Relaxed structures from a DFT study of cyclo[CH2CH2CH2CH2CH2] adsorbed on Cu(111)

They can include metastable forms and reference structures, such as a clean host or a free molecule. Learned potentials proposed many of the starting structures, and made any amorphous part.

A slab (C5Cu64H10), relaxed in rev-vdW-DF2 with the first 32 atoms held:
79
Lattice="10.2041 0 0 -5.102 8.837 0 0 0 25" pbc="T T F"
Cu 1.276 0.736 6
Cu 3.826 0.736 6
Cu 6.378 0.736 6
Cu 8.929 0.736 6
Cu 0 2.946 6
Cu 2.551 2.946 6
Cu 5.102 2.946 6
Cu 7.653 2.946 6
Cu -1.276 5.155 6
Cu 1.275 5.155 6
Cu 3.826 5.155 6
Cu 6.378 5.155 6
Cu -2.551 7.364 6
Cu 0 7.364 6
Cu 2.551 7.364 6
Cu 5.102 7.364 6
Cu 0 0 8.083
Cu 2.551 0 8.083
Cu 5.102 0 8.083
Cu 7.653 0 8.083
Cu -1.276 2.209 8.083
Cu 1.275 2.209 8.083
Cu 3.826 2.209 8.083
Cu 6.378 2.209 8.083
Cu -2.551 4.418 8.083
Cu 0 4.418 8.083
Cu 2.551 4.418 8.083
Cu 5.102 4.418 8.083
Cu -3.827 6.628 8.083
Cu -1.276 6.628 8.083
Cu 1.276 6.628 8.083
Cu 3.826 6.628 8.083
Cu 2.516 1.492 10.148
Cu 5.068 1.492 10.149
Cu 7.619 1.492 10.149
Cu -1.31 3.702 10.148
Cu 1.241 3.701 10.149
Cu 6.344 3.701 10.149
Cu -2.584 5.911 10.148
Cu -0.036 5.911 10.147
Cu 2.516 5.911 10.149
Cu -3.859 8.12 10.148
Cu -1.31 8.118 10.147
Cu 1.24 8.12 10.147
Cu 3.792 8.12 10.149
Cu -0.034 1.493 10.15
Cu 3.792 3.702 10.155
Cu 5.068 5.911 10.15
Cu 1.232 0.758 12.209
Cu 3.785 0.754 12.201
Cu 6.337 0.758 12.21
Cu 8.886 0.76 12.212
Cu -0.046 2.969 12.211
Cu 2.503 2.965 12.206
Cu 5.067 2.966 12.209
Cu 7.614 2.969 12.211
Cu -1.318 5.178 12.213
Cu 1.227 5.179 12.204
Cu 3.784 5.183 12.207
Cu 6.341 5.179 12.206
Cu -2.592 7.387 12.212
Cu -0.042 7.387 12.211
Cu 2.506 7.393 12.204
Cu 5.062 7.391 12.205
H 3.685 5.482 14.436
H 2.632 2.718 14.559
H 4.934 2.849 14.585
H 1.555 4.691 15.374
H 5.821 4.878 15.499
C 3.66 5.339 15.543
C 2.982 3.01 15.572
C 4.532 3.081 15.595
C 2.483 4.431 15.908
C 4.888 4.532 15.972
H 3.605 6.345 15.984
H 2.58 2.252 16.259
H 4.983 2.345 16.275
H 2.275 4.519 16.987
H 5.021 4.622 17.064

A slab (C5Cu64H10), relaxed in rev-vdW-DF2 with the first 32 atoms held:
79
Lattice="10.2041 0 0 -5.102 8.837 0 0 0 25" pbc="T T F"
Cu 1.276 0.736 6
Cu 3.826 0.736 6
Cu 6.378 0.736 6
Cu 8.929 0.736 6
Cu 0 2.946 6
Cu 2.551 2.946 6
Cu 5.102 2.946 6
Cu 7.653 2.946 6
Cu -1.276 5.155 6
Cu 1.275 5.155 6
Cu 3.826 5.155 6
Cu 6.378 5.155 6
Cu -2.551 7.364 6
Cu 0 7.364 6
Cu 2.551 7.364 6
Cu 5.102 7.364 6
Cu 0 0 8.083
Cu 2.551 0 8.083
Cu 5.102 0 8.083
Cu 7.653 0 8.083
Cu -1.276 2.209 8.083
Cu 1.275 2.209 8.083
Cu 3.826 2.209 8.083
Cu 6.378 2.209 8.083
Cu -2.551 4.418 8.083
Cu 0 4.418 8.083
Cu 2.551 4.418 8.083
Cu 5.102 4.418 8.083
Cu -3.827 6.628 8.083
Cu -1.276 6.628 8.083
Cu 1.276 6.628 8.083
Cu 3.826 6.628 8.083
Cu -0.034 1.492 10.149
Cu 2.517 1.493 10.149
Cu 5.068 1.493 10.149
Cu -1.31 3.702 10.149
Cu 3.793 3.702 10.149
Cu 6.344 3.703 10.148
Cu -2.587 5.912 10.147
Cu -0.034 5.911 10.149
Cu 2.517 5.911 10.149
Cu 5.07 5.912 10.147
Cu -3.86 8.118 10.147
Cu -1.311 8.121 10.147
Cu 1.241 8.121 10.149
Cu 3.794 8.121 10.148
Cu 7.619 1.493 10.15
Cu 1.241 3.702 10.155
Cu 1.235 0.755 12.202
Cu 3.786 0.759 12.21
Cu 6.336 0.761 12.212
Cu 8.886 0.759 12.209
Cu -0.048 2.966 12.207
Cu 2.516 2.967 12.209
Cu 5.064 2.97 12.211
Cu 7.608 2.97 12.211
Cu -1.323 5.18 12.204
Cu 1.234 5.184 12.207
Cu 3.791 5.18 12.204
Cu 6.336 5.179 12.213
Cu -2.593 7.388 12.211
Cu -0.045 7.393 12.204
Cu 2.512 7.393 12.204
Cu 5.061 7.387 12.211
H 1.229 5.517 14.431
H 0.06 2.781 14.571
H 2.365 2.85 14.574
H -0.931 4.808 15.36
H 3.337 4.833 15.501
C 1.196 5.376 15.538
C 0.429 3.073 15.577
C 1.98 3.088 15.588
C -0.017 4.515 15.902
C 2.39 4.523 15.971
H 1.179 6.384 15.978
H 0.006 2.338 16.277
H 2.411 2.331 16.26
H -0.229 4.617 16.979
H 2.523 4.605 17.063

A slab (C5Cu64H10), relaxed in rev-vdW-DF2 with the first 32 atoms held:
79
Lattice="10.2041 0 0 -5.102 8.837 0 0 0 25" pbc="T T F"
Cu 1.276 0.736 6
Cu 3.826 0.736 6
Cu 6.378 0.736 6
Cu 8.929 0.736 6
Cu 0 2.946 6
Cu 2.551 2.946 6
Cu 5.102 2.946 6
Cu 7.653 2.946 6
Cu -1.276 5.155 6
Cu 1.275 5.155 6
Cu 3.826 5.155 6
Cu 6.378 5.155 6
Cu -2.551 7.364 6
Cu 0 7.364 6
Cu 2.551 7.364 6
Cu 5.102 7.364 6
Cu 0 0 8.083
Cu 2.551 0 8.083
Cu 5.102 0 8.083
Cu 7.653 0 8.083
Cu -1.276 2.209 8.083
Cu 1.275 2.209 8.083
Cu 3.826 2.209 8.083
Cu 6.378 2.209 8.083
Cu -2.551 4.418 8.083
Cu 0 4.418 8.083
Cu 2.551 4.418 8.083
Cu 5.102 4.418 8.083
Cu -3.827 6.628 8.083
Cu -1.276 6.628 8.083
Cu 1.276 6.628 8.083
Cu 3.826 6.628 8.083
Cu -0.034 1.494 10.146
Cu 2.518 1.494 10.148
Cu 5.072 1.494 10.147
Cu 7.621 1.492 10.147
Cu -1.307 3.703 10.148
Cu 1.243 3.703 10.149
Cu 3.794 3.703 10.15
Cu 6.345 3.703 10.149
Cu -0.031 5.912 10.148
Cu 2.52 5.913 10.148
Cu 5.07 5.912 10.149
Cu -3.859 8.121 10.148
Cu -1.307 8.122 10.148
Cu 1.246 8.122 10.146
Cu 3.793 8.122 10.147
Cu -2.583 5.912 10.154
Cu 1.233 0.767 12.203
Cu 3.791 0.767 12.202
Cu 6.34 0.762 12.211
Cu 8.89 0.761 12.21
Cu -0.037 2.969 12.208
Cu 2.512 2.972 12.211
Cu 5.062 2.97 12.21
Cu 7.615 2.966 12.201
Cu -1.306 5.179 12.205
Cu 1.242 5.18 12.207
Cu 3.786 5.181 12.212
Cu 6.335 5.178 12.209
Cu -2.59 7.396 12.204
Cu -0.031 7.393 12.2
Cu 2.513 7.39 12.212
Cu 5.058 7.39 12.205
H -2.562 7.8 14.42
H -1.276 5.164 14.516
H 6.628 5.038 14.618
H -0.357 7.214 15.338
C -1.624 5.411 15.543
H 5.585 7.004 15.498
C -2.512 7.664 15.527
C 7.032 5.332 15.608
C -1.253 6.869 15.879
C -3.657 6.751 15.971
H -2.544 8.673 15.965
H -1.129 4.686 16.206
H 6.675 4.573 16.319
H -1.044 6.971 16.958
H -3.795 6.839 17.062

A slab (C5Cu64H10), relaxed in rev-vdW-DF2 with the first 32 atoms held:
79
Lattice="10.2041 0 0 -5.102 8.837 0 0 0 25" pbc="T T F"
Cu 1.276 0.736 6
Cu 3.826 0.736 6
Cu 6.378 0.736 6
Cu 8.929 0.736 6
Cu 0 2.946 6
Cu 2.551 2.946 6
Cu 5.102 2.946 6
Cu 7.653 2.946 6
Cu -1.276 5.155 6
Cu 1.275 5.155 6
Cu 3.826 5.155 6
Cu 6.378 5.155 6
Cu -2.551 7.364 6
Cu 0 7.364 6
Cu 2.551 7.364 6
Cu 5.102 7.364 6
Cu 0 0 8.083
Cu 2.551 0 8.083
Cu 5.102 0 8.083
Cu 7.653 0 8.083
Cu -1.276 2.209 8.083
Cu 1.275 2.209 8.083
Cu 3.826 2.209 8.083
Cu 6.378 2.209 8.083
Cu -2.551 4.418 8.083
Cu 0 4.418 8.083
Cu 2.551 4.418 8.083
Cu 5.102 4.418 8.083
Cu -3.827 6.628 8.083
Cu -1.276 6.628 8.083
Cu 1.276 6.628 8.083
Cu 3.826 6.628 8.083
Cu -0.033 1.493 10.147
Cu 2.516 1.493 10.149
Cu 7.62 1.493 10.148
Cu -1.308 3.701 10.147
Cu 1.242 3.701 10.148
Cu 3.791 3.702 10.148
Cu 6.343 3.702 10.148
Cu -2.585 5.909 10.149
Cu -0.034 5.909 10.148
Cu 2.517 5.909 10.148
Cu -3.862 8.12 10.148
Cu 3.793 8.12 10.148
Cu 5.068 1.492 10.152
Cu 5.068 5.911 10.15
Cu -1.309 8.12 10.152
Cu 1.241 8.12 10.152
Cu 1.232 0.76 12.209
Cu 3.78 0.763 12.209
Cu 6.339 0.763 12.207
Cu 8.893 0.759 12.204
Cu -0.041 2.969 12.21
Cu 2.509 2.972 12.21
Cu 5.058 2.976 12.205
Cu 7.614 2.974 12.204
Cu -1.318 5.177 12.208
Cu 1.237 5.176 12.209
Cu 3.785 5.179 12.214
Cu 6.335 5.179 12.213
Cu -2.598 7.385 12.202
Cu -0.041 7.38 12.206
Cu 2.515 7.384 12.206
Cu 5.06 7.387 12.213
H 6.55 0.985 14.435
H 3.741 0.504 14.561
H -0.254 7.314 14.586
H 2.011 7.594 15.289
C 6.463 0.852 15.54
C 4.116 0.29 15.585
H 4.86 2.374 15.569
C -0.176 7.804 15.579
C 1.291 8.195 15.868
C 5.108 1.391 16.002
H 7.329 1.367 15.983
H 3.227 0.248 16.231
H -0.56 7.073 16.305
H 1.524 8.042 16.935
H 5.113 1.507 17.1

A slab (C5Cu64H10), relaxed in rev-vdW-DF2 with the first 32 atoms held:
79
Lattice="10.2041 0 0 -5.102 8.837 0 0 0 25" pbc="T T F"
Cu 1.276 0.736 6
Cu 3.826 0.736 6
Cu 6.378 0.736 6
Cu 8.929 0.736 6
Cu 0 2.946 6
Cu 2.551 2.946 6
Cu 5.102 2.946 6
Cu 7.653 2.946 6
Cu -1.276 5.155 6
Cu 1.275 5.155 6
Cu 3.826 5.155 6
Cu 6.378 5.155 6
Cu -2.551 7.364 6
Cu 0 7.364 6
Cu 2.551 7.364 6
Cu 5.102 7.364 6
Cu 0 0 8.083
Cu 2.551 0 8.083
Cu 5.102 0 8.083
Cu 7.653 0 8.083
Cu -1.276 2.209 8.083
Cu 1.275 2.209 8.083
Cu 3.826 2.209 8.083
Cu 6.378 2.209 8.083
Cu -2.551 4.418 8.083
Cu 0 4.418 8.083
Cu 2.551 4.418 8.083
Cu 5.102 4.418 8.083
Cu -3.827 6.628 8.083
Cu -1.276 6.628 8.083
Cu 1.276 6.628 8.083
Cu 3.826 6.628 8.083
Cu -0.032 1.493 10.147
Cu 2.517 1.49 10.147
Cu 5.066 1.493 10.147
Cu 7.619 1.493 10.149
Cu 1.241 3.702 10.149
Cu 3.793 3.701 10.148
Cu 6.344 3.702 10.149
Cu -2.585 5.912 10.148
Cu -0.035 5.911 10.149
Cu 5.068 5.91 10.149
Cu -3.859 8.121 10.147
Cu -1.311 8.121 10.147
Cu 1.241 8.12 10.149
Cu 3.793 8.121 10.149
Cu -1.31 3.702 10.15
Cu 2.517 5.911 10.155
Cu 1.234 0.759 12.211
Cu 3.785 0.76 12.211
Cu 6.333 0.765 12.204
Cu 8.89 0.765 12.203
Cu -0.043 2.968 12.209
Cu 2.51 2.964 12.201
Cu 5.062 2.967 12.21
Cu 7.611 2.97 12.212
Cu -1.321 5.179 12.21
Cu 1.226 5.176 12.206
Cu 3.791 5.175 12.208
Cu 6.338 5.179 12.211
Cu -2.593 7.388 12.213
Cu -0.048 7.39 12.204
Cu 2.51 7.393 12.206
Cu 5.067 7.388 12.204
H 2.558 7.709 14.419
H 1.282 5.032 14.559
H 3.588 4.99 14.574
H 0.371 7.094 15.356
H 4.638 6.94 15.485
C 2.521 7.572 15.527
C 1.659 5.305 15.568
C 3.209 5.253 15.585
C 1.274 6.763 15.894
C 3.68 6.672 15.959
H 2.546 8.582 15.963
H 3.604 4.483 16.264
H 1.201 4.585 16.262
H 1.071 6.873 16.973
H 3.82 6.753 17.05
